Relaxed surfaces of BaIr (R-3m)

Miller indices refer to the conventional cell with roughly a = 4.4 Å, c = 26.8 Å. A slab's termination, or an adsorbate's site, needn't be the most stable one. Unless it was free, the lattice is the bulk crystal's, which may come from another functional.

A (0001) slab (4 Ba and 4 Ir atoms, net moment 1.4 μB), relaxed in r2SCAN:
8
Lattice="4.3718 0 0 -2.1859 3.7861 0 0 0 28.6448" pbc="T T F"
Ba 0 0 7.804
Ir 2.186 1.262 9.863
Ir 0 2.524 9.864
Ba 0 0 12.007
Ba 0 2.524 16.638
Ir 0 0 18.781
Ir 2.186 1.262 18.782
Ba 0 2.524 20.841

A (0001) slab (4 Ba and 4 Ir atoms, net moment 3 μB), relaxed in r2SCAN:
8
Lattice="4.3718 0 0 -2.1859 3.7861 0 0 0 28.6448" pbc="T T F"
Ba 0 0 7.88
Ir 2.186 1.262 9.949
Ir 0 2.524 9.949
Ba 0 0 12.092
Ba 0 2.524 16.553
Ir 0 0 18.696
Ir 2.186 1.262 18.696
Ba 0 2.524 20.764

A (0001) slab with O added as an adsorbate (12 Ba, 12 Ir and 1 O atoms, net moment 8.7 μB), relaxed in r2SCAN with the first 12 atoms held:
25
Lattice="0 7.5723 0 -6.5578 3.7861 0 0 0 28.6448" pbc="T T F"
Ba 0 0 6.63
Ba -2.186 3.786 6.63
Ba -4.372 7.572 6.63
Ir -2.186 1.262 8.699
Ir -4.372 2.524 8.699
Ir 0 2.524 8.699
Ir -4.372 5.048 8.699
Ir 0 5.048 8.699
Ir -2.186 6.31 8.699
Ba 0 0 10.842
Ba -2.186 3.786 10.842
Ba -4.372 7.572 10.842
Ba -4.336 2.562 15.39
Ba 0 2.625 15.39
Ba -2.222 6.348 15.39
Ir 0 0.059 17.289
Ir -2.197 1.329 17.515
Ir -4.361 5.115 17.515
Ir 0 5.094 17.514
Ir -2.186 3.846 17.608
Ir -4.371 7.632 17.608
Ba 0 2.325 19.791
Ba -4.596 2.713 19.791
Ba -1.962 6.499 19.791
O 0 0.06 20.696

A (0001) slab (12 Ba and 12 Ir atoms, net moment 8.1 μB), relaxed in r2SCAN with the first 12 atoms held:
24
Lattice="0 7.5723 0 -6.5578 3.7861 0 0 0 28.6448" pbc="T T F"
Ba 0 0 6.63
Ba -2.186 3.786 6.63
Ba -4.372 7.572 6.63
Ir -2.186 1.262 8.699
Ir -4.372 2.524 8.699
Ir 0 2.524 8.699
Ir -4.372 5.048 8.699
Ir 0 5.048 8.699
Ir -2.186 6.31 8.699
Ba 0 0 10.842
Ba -2.186 3.786 10.842
Ba -4.372 7.572 10.842
Ba -4.372 2.584 15.388
Ba 0 2.584 15.388
Ba -2.186 6.37 15.388
Ir 0 0.06 17.515
Ir -2.186 1.322 17.52
Ir -2.186 3.846 17.518
Ir -4.372 5.108 17.52
Ir 0 5.108 17.52
Ir -4.372 7.632 17.518
Ba -4.373 2.585 19.588
Ba 0 2.582 19.588
Ba -2.184 6.371 19.588

A (0001) slab with O2H added as an adsorbate (12 Ba, 1 H, 12 Ir and 2 O atoms, net moment 8 μB), relaxed in r2SCAN with the first 12 atoms held:
27
Lattice="0 7.5723 0 -6.5578 3.7861 0 0 0 28.6448" pbc="T T F"
Ba 0 0 6.63
Ba -2.186 3.786 6.63
Ba -4.372 7.572 6.63
Ir -2.186 1.262 8.699
Ir -4.372 2.524 8.699
Ir 0 2.524 8.699
Ir -4.372 5.048 8.699
Ir 0 5.048 8.699
Ir -2.186 6.31 8.699
Ba 0 0 10.842
Ba -2.186 3.786 10.842
Ba -4.372 7.572 10.842
Ba -0.084 2.438 15.413
Ba -2.3 6.172 15.413
Ba -4.415 9.951 15.412
Ir -0.077 7.449 17.36
Ir -4.447 4.932 17.533
Ir -0.084 4.918 17.533
Ir -2.259 3.664 17.616
Ir -4.449 7.443 17.615
Ir -2.282 8.721 17.555
Ba -0.087 2.235 19.686
Ba -2.126 6.276 19.687
Ba -4.601 10.059 19.668
O -6.493 11.151 21.068
O -1.091 8.033 21.741
H -0.863 7.902 22.668

A (0001) slab with H added as an adsorbate (12 Ba, 1 H and 12 Ir atoms, net moment 7.9 μB), relaxed in r2SCAN with the first 12 atoms held:
25
Lattice="0 7.5723 0 -6.5578 3.7861 0 0 0 28.6448" pbc="T T F"
Ba 0 0 6.63
Ba -2.186 3.786 6.63
Ba -4.372 7.572 6.63
Ir -2.186 1.262 8.699
Ir -4.372 2.524 8.699
Ir 0 2.524 8.699
Ir -4.372 5.048 8.699
Ir 0 5.048 8.699
Ir -2.186 6.31 8.699
Ba 0 0 10.842
Ba -2.186 3.786 10.842
Ba -4.372 7.572 10.842
Ba -4.341 2.574 15.37
Ba 0 2.626 15.37
Ba -2.216 6.36 15.37
Ir 0 0.067 17.35
Ir -2.195 1.334 17.498
Ir -4.363 5.12 17.498
Ir 0 5.105 17.499
Ir -2.186 3.853 17.561
Ir -4.372 7.639 17.561
Ba 0 2.432 19.61
Ba -4.51 2.671 19.61
Ba -2.048 6.457 19.61
H 0 0.067 21.034

A (0001) slab with CH3 added as an adsorbate (12 Ba, 1 C, 3 H and 12 Ir atoms, net moment 7.9 μB), relaxed in r2SCAN with the first 12 atoms held:
28
Lattice="0 7.5723 0 -6.5578 3.7861 0 0 0 28.6448" pbc="T T F"
Ba 0 0 6.63
Ba -2.186 3.786 6.63
Ba -4.372 7.572 6.63
Ir -2.186 1.262 8.699
Ir -4.372 2.524 8.699
Ir 0 2.524 8.699
Ir -4.372 5.048 8.699
Ir 0 5.048 8.699
Ir -2.186 6.31 8.699
Ba 0 0 10.842
Ba -2.186 3.786 10.842
Ba -4.372 7.572 10.842
Ba -4.347 2.515 15.389
Ba -0.007 2.569 15.389
Ba -2.224 6.301 15.389
Ir -0.007 0.007 17.355
Ir -2.202 1.277 17.518
Ir -0.007 5.047 17.518
Ir -4.37 5.063 17.518
Ir -2.193 3.794 17.59
Ir -4.379 7.58 17.59
Ba -0.007 2.363 19.639
Ba -4.524 2.616 19.638
Ba -2.049 6.402 19.637
C -0.011 7.57 21.542
H -5.705 4.275 22.034
H -0.015 6.557 21.994
H -0.884 8.061 22.019

A (0001) slab with S added as an adsorbate (12 Ba, 12 Ir and 1 S atoms, net moment 8.5 μB), relaxed in r2SCAN with the first 12 atoms held:
25
Lattice="0 7.5723 0 -6.5578 3.7861 0 0 0 28.6448" pbc="T T F"
Ba 0 0 6.63
Ba -2.186 3.786 6.63
Ba -4.372 7.572 6.63
Ir -2.186 1.262 8.699
Ir -4.372 2.524 8.699
Ir 0 2.524 8.699
Ir -4.372 5.048 8.699
Ir 0 5.048 8.699
Ir -2.186 6.31 8.699
Ba 0 0 10.842
Ba -2.186 3.786 10.842
Ba -4.372 7.572 10.842
Ba -4.357 2.515 15.383
Ba 0 2.542 15.383
Ba -2.201 6.301 15.383
Ir 0 0 17.376
Ir -2.189 1.264 17.502
Ir -4.369 5.05 17.502
Ir 0 5.045 17.502
Ir -2.186 3.786 17.558
Ir -4.372 7.572 17.558
Ba 0 2.432 19.753
Ba -4.451 2.57 19.753
Ba -2.107 6.356 19.753
S 0 0 21.442

A (0001) slab with C added as an adsorbate (12 Ba, 1 C and 12 Ir atoms, net moment 4.7 μB), relaxed in r2SCAN with the first 12 atoms held:
25
Lattice="0 7.5723 0 -6.5578 3.7861 0 0 0 28.6448" pbc="T T F"
Ba 0 0 6.63
Ba -2.186 3.786 6.63
Ba -4.372 7.572 6.63
Ir -2.186 1.262 8.699
Ir -4.372 2.524 8.699
Ir 0 2.524 8.699
Ir -4.372 5.048 8.699
Ir 0 5.048 8.699
Ir -2.186 6.31 8.699
Ba 0 0 10.842
Ba -2.186 3.786 10.842
Ba -4.372 7.572 10.842
Ba -4.278 2.47 15.419
Ba -6.523 6.257 15.419
Ba -2.123 6.307 15.419
Ir -4.308 5.011 17.388
Ir -6.494 8.797 17.388
Ir -2.122 3.69 17.522
Ir -6.544 3.778 17.519
Ir -4.257 7.565 17.522
Ir -2.121 1.225 18.165
Ba -4.575 2.642 19.677
Ba -2.121 5.968 19.677
Ba -6.229 6.425 19.677
C -2.128 1.228 19.915

A (0001) slab with C added as an adsorbate (12 Ba, 1 C and 12 Ir atoms, net moment 5.3 μB), relaxed in r2SCAN with the first 12 atoms held:
25
Lattice="0 7.5723 0 -6.5578 3.7861 0 0 0 28.6448" pbc="T T F"
Ba 0 0 6.63
Ba -2.186 3.786 6.63
Ba -4.372 7.572 6.63
Ir -2.186 1.262 8.699
Ir -4.372 2.524 8.699
Ir 0 2.524 8.699
Ir -4.372 5.048 8.699
Ir 0 5.048 8.699
Ir -2.186 6.31 8.699
Ba 0 0 10.842
Ba -2.186 3.786 10.842
Ba -4.372 7.572 10.842
Ba -2.112 6.353 15.33
Ba -4.32 2.637 15.436
Ba -6.435 6.299 15.436
Ir -2.132 1.329 17.518
Ir -2.072 3.811 17.52
Ir -4.293 7.658 17.52
Ir -6.472 8.847 17.518
Ir -4.185 5.156 17.716
Ir -0.018 7.562 17.703
C -5.386 4.463 18.972
Ba -2.097 6.362 19.699
Ba -0.058 2.82 19.799
Ba -4.144 9.898 19.799

A (0001) slab (12 Ba and 12 Ir atoms, net moment 7.1 μB), relaxed in r2SCAN with the first 12 atoms held:
24
Lattice="0 7.5723 0 -6.5578 3.7861 0 0 0 28.6448" pbc="T T F"
Ba 0 0 6.63
Ba -2.186 3.786 6.63
Ba -4.372 7.572 6.63
Ir -2.186 1.262 8.699
Ir -4.372 2.524 8.699
Ir 0 2.524 8.699
Ir -4.372 5.048 8.699
Ir 0 5.048 8.699
Ir -2.186 6.31 8.699
Ba 0 0 10.842
Ba -2.186 3.786 10.842
Ba -4.372 7.572 10.842
Ba -4.29 2.572 15.411
Ba -6.475 6.357 15.411
Ba -2.104 6.358 15.41
Ir -2.102 1.31 17.543
Ir -2.105 3.834 17.544
Ir -4.29 7.619 17.544
Ir -6.474 8.884 17.543
Ir -6.475 3.834 17.554
Ir -4.289 5.096 17.555
Ba -4.284 2.563 19.613
Ba -6.48 6.367 19.613
Ba -2.102 6.359 19.613

A (0001) slab with CO added as an adsorbate (12 Ba, 1 C, 12 Ir and 1 O atoms, net moment 6.8 μB), relaxed in r2SCAN with the first 12 atoms held:
26
Lattice="0 7.5723 0 -6.5578 3.7861 0 0 0 28.6448" pbc="T T F"
Ba 0 0 6.63
Ba -2.186 3.786 6.63
Ba -4.372 7.572 6.63
Ir -2.186 1.262 8.699
Ir -4.372 2.524 8.699
Ir 0 2.524 8.699
Ir -4.372 5.048 8.699
Ir 0 5.048 8.699
Ir -2.186 6.31 8.699
Ba 0 0 10.842
Ba -2.186 3.786 10.842
Ba -4.372 7.572 10.842
Ba -4.367 2.636 15.411
Ba 0 2.655 15.414
Ba -2.19 6.422 15.411
Ir 0 0.115 17.524
Ir -2.187 1.387 17.528
Ir -4.371 5.173 17.528
Ir -2.188 3.902 17.557
Ir 0 5.169 17.56
Ir -4.37 7.688 17.557
Ba 0 2.567 19.677
Ba -4.401 2.661 19.654
Ba -2.157 6.447 19.654
C 0 0.243 21.467
O 0 6.638 21.7

A (0001) slab with CO added as an adsorbate (12 Ba, 1 C, 12 Ir and 1 O atoms, net moment 3.9 μB), relaxed in r2SCAN with the first 12 atoms held:
26
Lattice="0 7.5723 0 -6.5578 3.7861 0 0 0 28.6448" pbc="T T F"
Ba 0 0 6.63
Ba -2.186 3.786 6.63
Ba -4.372 7.572 6.63
Ir -2.186 1.262 8.699
Ir -4.372 2.524 8.699
Ir 0 2.524 8.699
Ir -4.372 5.048 8.699
Ir 0 5.048 8.699
Ir -2.186 6.31 8.699
Ba 0 0 10.842
Ba -2.186 3.786 10.842
Ba -4.372 7.572 10.842
Ba -4.498 2.625 15.49
Ba -0.136 2.66 15.49
Ba -2.348 6.401 15.49
Ir -0.139 0.108 17.513
Ir -2.328 1.372 17.605
Ir -2.333 3.903 17.69
Ir -4.504 5.153 17.657
Ir -0.132 5.152 17.657
Ir -4.523 7.683 17.69
Ba -0.189 2.527 19.733
Ba -2.259 6.515 19.731
Ba -4.587 2.676 19.767
C -0.21 0.149 21.568
O -6.003 3.475 22.352

A (0001) slab (4 Ba and 4 Ir atoms, net moment 3 μB), relaxed in r2SCAN+rVV10:
8
Lattice="4.3718 0 0 -2.1859 3.7861 0 0 0 28.636" pbc="T T F"
Ba 0 0 7.961
Ir 2.186 1.262 10.017
Ir 0 2.524 10.019
Ba 0 0 12.154
Ba 0 2.524 16.482
Ir 0 0 18.617
Ir 2.186 1.262 18.619
Ba 0 2.524 20.675
